Relaxed structures: Pna21 ZnSiN2(010) on P-3m1 SrMg2N2(10-11)

3 cells of ZnSiN2(010) on 3 of SrMg2N2(10-11), with [10-1] along [2-1-1-3]; the film is strained by +1.7% and −4.7% in the plane and +1.1% along its normal. The learned potential PET-MAD placed the film on the substrate, for up to three pairs of terminations. DFT then relaxed up to 6 Å on each side of the interface, with the rest of the substrate held and the rest of the film rigid, and the same atoms of each slab alone.

The interface (42 Mg, 114 N, 36 Si, 21 Sr and 36 Zn atoms), relaxed in r2SCAN+rVV10:
249
Lattice="1.8013 7.0607 0 -10.808 0 0 0 0 50.4" pbc="T T F"
Mg -7.209 2.776 6.553
Mg -3.606 2.776 6.553
Mg -0.004 2.776 6.553
Sr -7.202 5.916 7.015
Sr -3.6 5.916 7.015
Sr 0.003 5.916 7.015
N -9.009 3.717 7.06
N -5.406 3.717 7.06
N -1.804 3.717 7.06
N -7.207 0.815 7.464
N -3.604 0.815 7.464
N -0.002 0.815 7.464
Mg -9.01 1.743 8.144
Mg -5.407 1.743 8.144
Mg -1.805 1.743 8.144
Mg -9.008 4.224 9.139
Mg -5.405 4.224 9.139
Mg -1.802 4.224 9.139
N -7.206 5.171 9.829
N -3.603 5.171 9.829
N -0.001 5.171 9.829
Sr -7.205 0.129 10.02
Sr -3.603 0.129 10.02
Sr 0 0.129 10.02
N -9.007 2.227 10.198
N -5.404 2.227 10.198
N -1.802 2.227 10.198
Mg -7.206 3.183 10.837
Mg -3.604 3.183 10.837
Mg -0.001 3.183 10.837
Mg -7.205 5.588 11.971
Mg -3.603 5.588 11.971
Mg 0 5.588 11.971
N -9.007 6.552 12.656
N -5.404 6.552 12.656
N -1.801 6.552 12.656
Sr -9.007 1.546 12.803
Sr -5.404 1.546 12.803
Sr -1.801 1.546 12.803
N -7.205 3.601 12.95
N -3.603 3.601 12.95
N 0 3.601 12.95
Mg -9.007 4.564 13.635
Mg -5.404 4.564 13.635
Mg -1.801 4.564 13.635
Mg -9.007 6.967 14.77
Mg -5.404 6.967 14.77
Mg -1.801 6.967 14.77
N -9.007 0.87 15.455
N -5.404 0.87 15.455
N -1.801 0.87 15.455
Sr -7.205 2.925 15.602
Sr -3.603 2.925 15.602
Sr 0 2.925 15.602
N -9.007 4.98 15.749
N -5.404 4.98 15.749
N -1.801 4.98 15.749
Mg -7.205 5.943 16.434
Mg -3.603 5.943 16.434
Mg 0 5.943 16.434
Mg -9.007 1.285 17.569
Mg -5.404 1.285 17.569
Mg -1.801 1.285 17.569
N -7.205 2.248 18.254
N -3.603 2.248 18.254
N 0 2.248 18.254
Sr -9.007 4.303 18.401
Sr -5.404 4.303 18.401
Sr -1.801 4.303 18.401
N -7.205 6.359 18.548
N -3.603 6.359 18.548
N 0 6.359 18.548
Mg -7.205 0.261 19.233
Mg -3.603 0.261 19.233
Mg 0 0.261 19.233
Mg -3.563 2.645 20.363
Mg -7.231 2.662 20.373
Mg 0.024 2.671 20.389
N -5.399 3.614 20.997
N -8.969 3.643 21.137
N -1.786 3.589 21.081
Sr -7.193 5.71 21.112
Sr -3.522 5.608 21.191
N -7.254 0.631 21.271
N -3.555 0.694 21.341
Sr -0.044 5.691 21.262
N 0.018 0.678 21.356
Mg -5.438 1.491 21.867
Mg -9.008 1.607 22.082
Mg -1.744 1.683 22.05
Mg -5.053 3.752 23.071
Mg -9.046 4.154 23.221
Mg -1.813 4.067 23.468
N -3.652 5.109 23.66
N -5.56 1.946 23.823
N -0.066 5.199 23.753
Sr -5.495 6.854 23.854
Sr -3.583 0.06 24.094
Sr -0.126 0.011 24.165
N -8.936 1.717 24.17
N -1.45 2.236 24.432
N -7.547 4.768 24.556
Mg -7.242 2.715 24.776
Mg 0.396 2.893 24.918
Zn -4.767 2.213 25.53
Mg -3.994 4.8 25.636
Si -1.959 2.427 26.132
Si -8.238 4.92 26.213
N -5.383 6.308 26.23
Zn -8.79 0.721 26.316
N -3.289 1.408 26.265
N -9.655 3.996 26.323
Zn -0.376 5.175 26.26
N -2.154 4.222 26.475
N -8.551 6.614 26.506
N -6.359 1.901 26.623
Si -6.108 0.268 26.928
N -0.87 1.874 27.497
N -7.384 4.304 27.672
Si -0.467 0.18 27.813
Zn -10.035 3.018 27.938
N -3.166 6.576 27.889
Zn -3.329 0.675 28.03
Si -7.099 2.641 27.994
Si -2.819 4.822 27.994
Zn -5.775 5.328 27.999
N -0.104 6.295 28.028
N -8.52 1.663 28.118
N -4.302 4.008 28.109
N -8.573 7.04 29.302
N -6.135 2.32 29.386
Zn -1.591 2.568 29.398
N -1.866 4.583 29.375
Zn -8.251 5.019 29.424
Si -8.832 0.71 29.517
Si -4.579 3.069 29.506
Si -0.351 5.394 29.491
Zn -5.877 0.325 29.627
N -3.42 1.776 29.71
N 0.802 4.105 29.685
N -5.852 6.486 29.696
N -8.839 1.757 30.917
N -4.625 4.124 30.915
N -0.415 6.464 30.883
Zn -0.426 0.276 31.1
Si -3.367 0.699 31.078
Zn -7.054 2.65 31.136
Si -9.996 3.053 31.076
Zn -2.814 4.961 31.108
Si -5.796 5.404 31.08
N -0.724 2.291 31.227
N -7.338 4.658 31.223
N -3.095 6.982 31.262
N -3.098 1.636 32.497
N -9.702 3.989 32.497
N -5.499 6.343 32.497
Zn -8.757 0.674 32.642
Zn -4.554 3.028 32.642
Zn -0.351 5.381 32.642
Si -5.848 0.198 32.667
Si -1.645 2.552 32.667
Si -8.25 4.905 32.667
N -6.214 1.903 32.844
N -2.011 4.257 32.844
N -8.616 6.611 32.844
N -0.81 1.904 34.057
N -7.415 4.257 34.057
N -3.212 6.611 34.057
Si -0.443 0.199 34.234
Si -7.048 2.553 34.234
Si -2.845 4.906 34.234
Zn -3.353 0.674 34.258
Zn -9.958 3.028 34.258
Zn -5.754 5.381 34.258
N -8.501 1.636 34.404
N -4.298 3.99 34.404
N -0.095 6.343 34.404
N -6.122 2.29 35.658
N -1.918 4.644 35.658
N -8.523 6.997 35.658
Zn -5.827 0.276 35.798
Si -8.789 0.701 35.827
Zn -1.623 2.629 35.798
Si -4.586 3.054 35.827
Zn -8.228 4.983 35.798
Si -0.383 5.408 35.827
N -3.423 1.766 35.999
N 0.78 4.119 35.999
N -5.825 6.473 35.999
N -8.826 1.765 37.217
N -4.623 4.119 37.217
N -0.42 6.472 37.217
Zn -0.423 0.276 37.42
Si -3.384 0.701 37.389
Zn -7.028 2.629 37.42
Si -9.989 3.055 37.389
Zn -2.825 4.983 37.42
Si -5.786 5.408 37.389
N -0.717 2.291 37.559
N -7.322 4.644 37.559
N -3.119 6.998 37.559
N -3.098 1.636 38.813
N -9.702 3.989 38.813
N -5.499 6.343 38.813
Zn -8.761 0.67 38.943
Zn -4.558 3.024 38.943
Zn -0.355 5.377 38.943
Si -5.85 0.201 38.984
Si -1.646 2.554 38.984
Si -8.251 4.908 38.984
N -6.217 1.905 39.15
N -2.014 4.258 39.15
N -8.619 6.612 39.15
N -0.825 1.907 40.382
N -7.43 4.26 40.382
N -3.227 6.614 40.382
Si -0.448 0.199 40.538
Zn -3.351 0.65 40.529
Si -7.053 2.553 40.538
Zn -9.956 3.003 40.529
Si -2.85 4.906 40.538
Zn -5.753 5.357 40.529
N -8.494 1.613 40.7
N -4.291 3.967 40.7
N -0.088 6.32 40.7
N -6.127 2.296 41.969
N -1.924 4.649 41.969
N -8.528 7.003 41.969
Si -8.791 0.691 42.143
Si -4.588 3.044 42.143
Si -0.385 5.398 42.143
Zn -5.859 0.311 42.185
Zn -1.655 2.664 42.185
Zn -8.26 5.018 42.185
N -3.414 1.766 42.312
N 0.79 4.12 42.312
N -5.815 6.473 42.312
Si -3.497 0.466 43.419
Si 0.707 2.82 43.419
Si -5.898 5.174 43.419
N -8.803 1.758 43.496
N -4.599 4.112 43.496
N -0.396 6.465 43.496
Zn -0.603 0.449 43.62
Zn -7.208 2.802 43.62
Zn -3.004 5.156 43.62
N -0.763 2.336 43.944
N -7.368 4.69 43.944
N -3.164 7.044 43.944

The strained slab of Pna21 ZnSiN2(010) alone (72 N, 36 Si and 36 Zn atoms), relaxed in r2SCAN+rVV10:
144
Lattice="1.8013 7.0607 0 -10.808 0 0 0 0 32" pbc="T T F"
N -3.038 1.578 7.085
N -9.643 3.932 7.085
N -5.44 6.285 7.085
Zn -8.692 0.439 7.41
Zn -4.489 2.793 7.41
Zn -0.286 5.146 7.41
N -6.166 1.88 7.528
N -1.963 4.234 7.528
N -8.568 6.587 7.528
Si -6.035 0.203 7.591
Si -1.832 2.557 7.591
Si -8.437 4.91 7.591
N -0.74 1.882 8.719
N -7.345 4.235 8.719
N -3.142 6.589 8.719
Zn -3.291 0.622 8.826
Zn -9.896 2.975 8.826
Zn -5.692 5.329 8.826
Si -0.4 0.172 8.884
Si -7.005 2.525 8.885
Si -2.802 4.879 8.884
N -8.451 1.609 9.068
N -4.248 3.962 9.069
N -0.044 6.316 9.068
N -6.08 2.281 10.331
N -1.877 4.635 10.331
N -8.482 6.988 10.331
Zn -5.789 0.274 10.493
Si -8.74 0.675 10.495
Zn -1.586 2.627 10.493
Si -4.537 3.028 10.495
Zn -8.191 4.981 10.493
Si -0.334 5.382 10.495
N -3.373 1.733 10.645
N 0.83 4.087 10.645
N -5.775 6.441 10.645
N -8.774 1.741 11.883
N -4.571 4.094 11.883
N -0.368 6.448 11.883
Si -3.329 0.68 12.04
Si -9.934 3.033 12.04
Si -5.731 5.387 12.04
Zn -0.377 0.258 12.087
Zn -6.982 2.611 12.087
Zn -2.779 4.965 12.087
N -0.659 2.27 12.217
N -7.264 4.624 12.217
N -3.061 6.977 12.217
N -3.045 1.615 13.469
N -9.65 3.969 13.469
N -5.447 6.322 13.469
Si -5.796 0.178 13.638
Zn -8.705 0.654 13.614
Si -1.593 2.531 13.638
Zn -4.502 3.007 13.614
Si -8.197 4.885 13.638
Zn -0.298 5.361 13.614
N -6.162 1.883 13.816
N -1.959 4.236 13.816
N -8.564 6.59 13.816
N -0.758 1.883 15.029
N -7.363 4.237 15.029
N -3.16 6.59 15.029
Si -0.391 0.178 15.206
Zn -3.3 0.653 15.23
Si -6.996 2.532 15.206
Zn -9.905 3.007 15.23
Si -2.793 4.885 15.206
Zn -5.702 5.361 15.23
N -8.449 1.616 15.375
N -4.246 3.969 15.375
N -0.043 6.323 15.375
N -6.069 2.27 16.63
N -1.866 4.623 16.63
N -8.471 6.977 16.63
Zn -5.774 0.255 16.769
Si -8.737 0.68 16.798
Zn -1.571 2.609 16.769
Si -4.534 3.034 16.798
Zn -8.176 4.962 16.769
Si -0.331 5.387 16.798
N -3.371 1.745 16.971
N 0.832 4.099 16.971
N -5.773 6.452 16.971
N -8.774 1.745 18.189
N -4.571 4.098 18.189
N -0.368 6.452 18.189
Zn -0.371 0.255 18.392
Si -3.332 0.68 18.361
Zn -6.976 2.608 18.392
Si -9.937 3.034 18.361
Zn -2.772 4.962 18.392
Si -5.734 5.388 18.361
N -0.665 2.27 18.53
N -7.27 4.624 18.53
N -3.066 6.978 18.53
N -3.045 1.615 19.785
N -9.65 3.969 19.785
N -5.447 6.322 19.785
Zn -8.709 0.65 19.914
Zn -4.505 3.003 19.914
Zn -0.302 5.357 19.914
Si -5.797 0.18 19.955
Si -1.594 2.534 19.955
Si -8.199 4.888 19.955
N -6.165 1.884 20.122
N -1.962 4.238 20.122
N -8.567 6.591 20.122
N -0.773 1.886 21.353
N -7.378 4.24 21.353
N -3.175 6.593 21.353
Si -0.396 0.179 21.51
Zn -3.299 0.629 21.5
Si -7 2.532 21.51
Zn -9.904 2.983 21.5
Si -2.797 4.886 21.51
Zn -5.7 5.336 21.5
N -8.442 1.593 21.671
N -4.239 3.946 21.671
N -0.035 6.3 21.671
N -6.074 2.275 22.941
N -1.871 4.628 22.941
N -8.476 6.982 22.941
Si -8.739 0.67 23.114
Si -4.536 3.024 23.114
Si -0.333 5.377 23.114
Zn -5.806 0.29 23.157
Zn -1.603 2.644 23.157
Zn -8.208 4.997 23.157
N -3.361 1.746 23.283
N 0.842 4.099 23.283
N -5.763 6.453 23.283
Si -3.444 0.446 24.39
Si -10.049 2.799 24.39
Si -5.846 5.153 24.39
N -8.75 1.738 24.468
N -4.547 4.091 24.468
N -0.344 6.445 24.468
Zn -0.55 0.428 24.592
Zn -7.155 2.781 24.592
Zn -2.952 5.135 24.592
N -0.71 2.316 24.916
N -7.315 4.669 24.916
N -3.112 7.023 24.916

The interface (42 Mg, 114 N, 36 Si, 21 Sr and 36 Zn atoms), relaxed in r2SCAN+rVV10:
249
Lattice="1.8013 7.0607 0 -10.808 0 0 0 0 51.2" pbc="T T F"
Mg -7.209 2.776 6.741
Mg -3.606 2.776 6.741
Mg -0.004 2.776 6.741
N -9.009 3.717 7.248
N -5.406 3.717 7.248
N -1.804 3.717 7.248
Sr -7.202 5.916 7.202
Sr -3.6 5.916 7.202
Sr 0.003 5.916 7.202
N -7.207 0.815 7.652
N -3.604 0.815 7.652
N -0.002 0.815 7.652
Mg -9.01 1.743 8.332
Mg -5.407 1.743 8.332
Mg -1.805 1.743 8.332
Mg -9.008 4.224 9.327
Mg -5.405 4.224 9.327
Mg -1.802 4.224 9.327
N -7.206 5.171 10.017
N -3.603 5.171 10.017
N -0.001 5.171 10.017
Sr -7.205 0.129 10.207
Sr -3.603 0.129 10.207
Sr 0 0.129 10.207
N -9.007 2.227 10.386
N -5.404 2.227 10.386
N -1.802 2.227 10.386
Mg -7.206 3.183 11.025
Mg -3.604 3.183 11.025
Mg -0.001 3.183 11.025
Mg -7.205 5.588 12.159
Mg -3.603 5.588 12.159
Mg 0 5.588 12.159
N -9.007 6.552 12.844
N -5.404 6.552 12.844
N -1.801 6.552 12.844
Sr -9.007 1.546 12.991
Sr -5.404 1.546 12.991
Sr -1.801 1.546 12.991
N -7.205 3.601 13.138
N -3.603 3.601 13.138
N 0 3.601 13.138
Mg -9.007 4.564 13.823
Mg -5.404 4.564 13.823
Mg -1.801 4.564 13.823
Mg -9.007 6.967 14.958
Mg -5.404 6.967 14.958
Mg -1.801 6.967 14.958
N -9.007 0.87 15.643
N -5.404 0.87 15.643
N -1.801 0.87 15.643
Sr -7.205 2.925 15.79
Sr -3.603 2.925 15.79
Sr 0 2.925 15.79
N -9.007 4.98 15.937
N -5.404 4.98 15.937
N -1.801 4.98 15.937
Mg -7.205 5.943 16.622
Mg -3.603 5.943 16.622
Mg 0 5.943 16.622
Mg -9.007 1.285 17.757
Mg -5.404 1.285 17.757
Mg -1.801 1.285 17.757
N -7.205 2.248 18.442
N -3.603 2.248 18.442
N 0 2.248 18.442
Sr -9.007 4.303 18.589
Sr -5.404 4.303 18.589
Sr -1.801 4.303 18.589
N -7.205 6.359 18.736
N -3.603 6.359 18.736
N 0 6.359 18.736
Mg -7.205 0.261 19.421
Mg -3.603 0.261 19.421
Mg 0 0.261 19.421
Mg -7.269 2.675 20.546
Mg -3.537 2.666 20.573
Mg -0.013 2.659 20.563
N -9.032 3.625 21.169
N -5.399 3.549 21.281
N -1.786 3.604 21.257
Sr -7.21 5.674 21.404
Sr -3.616 5.678 21.398
Sr 0.022 5.736 21.399
N -7.218 0.66 21.517
N -0.027 0.662 21.547
N -3.588 0.702 21.575
Mg -5.422 1.559 21.978
Mg -9.032 1.552 22.229
Mg -1.777 1.621 22.331
Mg -8.973 3.997 23.235
Mg -1.745 4.15 23.272
Mg -5.36 4.069 23.402
N -3.554 5.261 23.831
N -7.273 4.963 23.878
N 0 5.012 23.972
N -8.924 2.046 24.231
Sr -3.659 0.064 24.428
Sr -5.618 6.885 24.412
N -1.781 2.142 24.536
Sr 1.73 6.827 24.476
Mg 0.139 2.964 24.907
N -5.17 2.807 25.055
Mg -7.257 3.025 25.073
Mg -3.383 3.784 25.198
Zn -2.197 1.824 26.563
Si -5.142 2.273 26.689
N -4.094 0.906 26.794
N 0.391 3.487 26.842
N -6.063 6.036 26.802
N -6.779 1.807 26.982
N -2.399 4.044 27.005
Zn -8.78 4.463 27.053
Si -0.819 4.579 27.104
N -8.891 6.45 27.088
Zn -4.302 6.897 27.123
Si -7.308 6.977 27.305
N -4.777 3.349 28.128
N -0.547 5.763 28.275
N -9.005 1.131 28.449
Si -3.354 4.265 28.431
Zn -6.158 4.751 28.376
Zn -3.815 0.067 28.51
Si -7.522 2.021 28.492
Zn 0.304 2.41 28.488
Si 0.888 6.702 28.47
N -1.356 1.314 28.576
N -7.866 3.725 28.697
N -3.658 5.949 28.748
N -2.516 3.645 29.842
N -6.674 1.309 29.86
N -9.121 6.049 29.887
Si -2.139 1.949 30.014
Zn -5.021 2.445 29.981
Si -8.736 4.345 30.074
Zn -0.868 4.787 30.097
Si -4.525 6.652 30.073
Zn -9.243 0.076 30.172
N -3.58 1.042 30.239
N 0.619 3.427 30.229
N -5.986 5.752 30.221
N -1.197 1.71 31.446
N -7.808 4.063 31.491
N -3.605 6.404 31.505
Zn -7.495 2.048 31.6
Si 0.331 2.479 31.642
Zn -3.317 4.382 31.599
Si -6.266 4.816 31.642
Zn 0.872 6.765 31.625
Si -3.879 0.116 31.654
N -9.307 1.197 31.832
N -5.113 3.516 31.794
N -0.913 5.883 31.812
N -3.912 1.181 33.032
N 0.291 3.534 33.032
N -6.314 5.888 33.032
Si -9.278 0.116 33.205
Zn -2.114 2.044 33.235
Si -5.075 2.47 33.205
Zn -8.719 4.398 33.235
Si -0.872 4.824 33.205
Zn -4.516 6.752 33.235
N -6.611 1.706 33.374
N -2.408 4.06 33.374
N -9.013 6.413 33.374
N -8.992 1.051 34.628
N -4.788 3.405 34.628
N -0.585 5.758 34.628
Zn -3.843 0.089 34.774
Si -7.539 1.967 34.798
Zn 0.36 2.443 34.774
Si -3.336 4.321 34.798
Zn -6.245 4.797 34.774
Si 0.867 6.674 34.798
N -1.3 1.319 34.976
N -7.905 3.672 34.976
N -3.702 6.026 34.976
N -6.704 1.319 36.188
N -2.501 3.672 36.188
N -9.106 6.026 36.188
Zn -9.247 0.089 36.389
Si -2.134 1.968 36.366
Zn -5.044 2.443 36.389
Si -8.739 4.321 36.366
Zn -0.841 4.796 36.389
Si -4.536 6.675 36.366
N -3.587 1.052 36.535
N 0.616 3.405 36.535
N -5.989 5.759 36.535
N -1.208 1.706 37.79
N -7.812 4.059 37.79
N -3.609 6.413 37.79
Zn -7.517 2.045 37.929
Zn -3.314 4.398 37.929
Zn 0.889 6.752 37.929
Si -3.876 0.116 37.958
Si 0.328 2.47 37.958
Si -6.277 4.823 37.958
N -9.317 1.181 38.131
N -5.114 3.535 38.131
N -0.911 5.888 38.131
N -3.912 1.181 39.348
N 0.291 3.534 39.348
N -6.314 5.888 39.348
Si -9.279 0.116 39.521
Zn -2.114 2.044 39.545
Si -5.076 2.47 39.521
Zn -8.719 4.397 39.545
Si -0.873 4.823 39.521
Zn -4.516 6.751 39.545
N -6.608 1.699 39.682
N -2.405 4.053 39.682
N -9.009 6.406 39.682
N -8.989 1.039 40.949
N -4.786 3.393 40.949
N -0.583 5.747 40.949
Zn -3.843 0.077 41.041
Zn 0.36 2.431 41.041
Zn -6.245 4.784 41.041
Si -7.537 1.957 41.106
Si -3.334 4.311 41.106
Si 0.869 6.664 41.106
N -1.306 1.313 41.276
N -7.911 3.667 41.276
N -3.708 6.02 41.276
N -6.694 1.314 42.495
N -2.491 3.667 42.495
N -9.096 6.021 42.495
Si -2.122 1.977 42.685
Si -8.727 4.331 42.685
Si -4.524 6.685 42.685
Zn -9.236 0.056 42.766
N -3.58 1.065 42.842
Zn -5.033 2.41 42.766
N 0.624 3.418 42.842
Zn -0.83 4.763 42.766
N -5.981 5.772 42.842
Si 0.391 2.172 43.962
Si -6.214 4.526 43.962
Si -2.011 6.88 43.962
N -1.191 1.702 44.091
N -7.796 4.055 44.091
N -3.593 6.409 44.091
Zn -7.609 2.077 44.186
Zn -3.406 4.431 44.186
Zn 0.797 6.784 44.186
N -9.247 1.138 44.464
N -5.043 3.491 44.464
N -0.84 5.845 44.464

The strained slab of Pna21 ZnSiN2(010) alone (72 N, 36 Si and 36 Zn atoms), relaxed in r2SCAN+rVV10:
144
Lattice="1.8013 7.0607 0 -10.808 0 0 0 0 32" pbc="T T F"
N -3.855 1.123 7.114
N 0.348 3.477 7.113
N -6.257 5.83 7.114
Zn -2.215 2.065 7.391
Zn -8.82 4.418 7.391
Zn -4.617 6.772 7.391
N -6.606 1.694 7.485
N -2.402 4.048 7.485
N -9.007 6.402 7.485
Si -5.025 2.165 7.604
Si -0.822 4.518 7.604
Si -7.427 6.872 7.604
N -8.992 1.059 8.732
N -4.789 3.413 8.732
N -0.586 5.766 8.732
Zn -3.843 0.053 8.819
Zn 0.36 2.407 8.819
Zn -6.245 4.76 8.819
Si -7.536 1.974 8.891
Si -3.333 4.327 8.891
Si 0.871 6.681 8.891
N -1.302 1.312 9.081
N -7.906 3.666 9.081
N -3.703 6.02 9.081
N -6.721 1.312 10.304
N -2.518 3.666 10.304
N -9.123 6.019 10.304
Zn -9.259 0.076 10.536
Si -2.142 1.958 10.471
Zn -5.056 2.429 10.536
Si -8.747 4.311 10.471
Zn -0.853 4.783 10.536
Si -4.544 6.665 10.471
N -3.592 1.04 10.634
N 0.611 3.393 10.634
N -5.994 5.747 10.634
N -1.212 1.698 11.898
N -7.817 4.052 11.898
N -3.614 6.406 11.898
Zn -7.53 2.04 12.035
Zn -3.327 4.394 12.035
Zn 0.876 6.747 12.035
Si -3.883 0.112 12.058
Si 0.32 2.465 12.058
Si -6.285 4.819 12.058
N -9.326 1.175 12.238
N -5.123 3.529 12.238
N -0.92 5.882 12.238
N -3.922 1.172 13.451
N 0.281 3.526 13.451
N -6.324 5.879 13.451
Si -9.288 0.108 13.623
Si -5.085 2.462 13.623
Si -0.882 4.815 13.623
Zn -2.123 2.036 13.654
Zn -8.728 4.39 13.654
Zn -4.525 6.743 13.654
N -6.621 1.698 13.793
N -2.417 4.052 13.793
N -9.022 6.405 13.793
N -9.001 1.043 15.047
N -4.798 3.397 15.047
N -0.595 5.75 15.047
Zn -3.853 0.081 15.193
Si -7.548 1.959 15.217
Zn 0.351 2.435 15.193
Si -3.345 4.313 15.217
Zn -6.254 4.788 15.193
Si 0.858 6.666 15.217
N -1.31 1.311 15.394
N -7.915 3.664 15.394
N -3.712 6.018 15.394
N -6.714 1.311 16.607
N -2.511 3.664 16.607
N -9.116 6.018 16.607
Zn -9.256 0.081 16.808
Si -2.144 1.96 16.785
Zn -5.053 2.435 16.808
Si -8.749 4.313 16.785
Zn -0.85 4.788 16.808
Si -4.546 6.667 16.785
N -3.597 1.043 16.954
N 0.607 3.397 16.954
N -5.998 5.75 16.954
N -1.217 1.697 18.208
N -7.822 4.051 18.208
N -3.619 6.404 18.208
Zn -7.527 2.036 18.348
Zn -3.324 4.39 18.348
Zn 0.879 6.744 18.348
Si -3.885 0.108 18.377
Si 0.318 2.461 18.377
Si -6.287 4.815 18.377
N -9.327 1.173 18.549
N -5.124 3.526 18.549
N -0.92 5.88 18.549
N -3.922 1.172 19.767
N 0.281 3.526 19.767
N -6.324 5.879 19.767
Si -9.289 0.108 19.94
Si -5.086 2.461 19.94
Si -0.882 4.815 19.94
Zn -2.124 2.035 19.963
Zn -8.729 4.389 19.963
Zn -4.526 6.743 19.963
N -6.617 1.691 20.101
N -2.414 4.045 20.101
N -9.019 6.398 20.101
N -8.999 1.031 21.368
N -4.796 3.385 21.368
N -0.593 5.738 21.368
Zn -3.853 0.069 21.459
Si -7.546 1.949 21.525
Zn 0.351 2.422 21.459
Si -3.343 4.303 21.525
Zn -6.254 4.776 21.459
Si 0.86 6.656 21.525
N -1.315 1.305 21.695
N -7.92 3.658 21.695
N -3.717 6.012 21.695
N -6.704 1.306 22.913
N -2.501 3.659 22.913
N -9.106 6.013 22.913
Si -2.132 1.969 23.104
Si -8.737 4.323 23.104
Si -4.534 6.676 23.104
Zn -9.245 0.048 23.185
Zn -5.042 2.401 23.185
Zn -0.839 4.755 23.185
N -3.589 1.057 23.26
N 0.614 3.41 23.26
N -5.991 5.764 23.26
Si 0.381 2.164 24.381
Si -6.223 4.518 24.381
Si -2.02 6.871 24.381
N -1.201 1.694 24.51
N -7.806 4.047 24.51
N -3.602 6.401 24.51
Zn -7.619 2.069 24.605
Zn -3.416 4.423 24.605
Zn 0.787 6.776 24.605
N -9.256 1.129 24.883
N -5.053 3.483 24.883
N -0.85 5.837 24.883
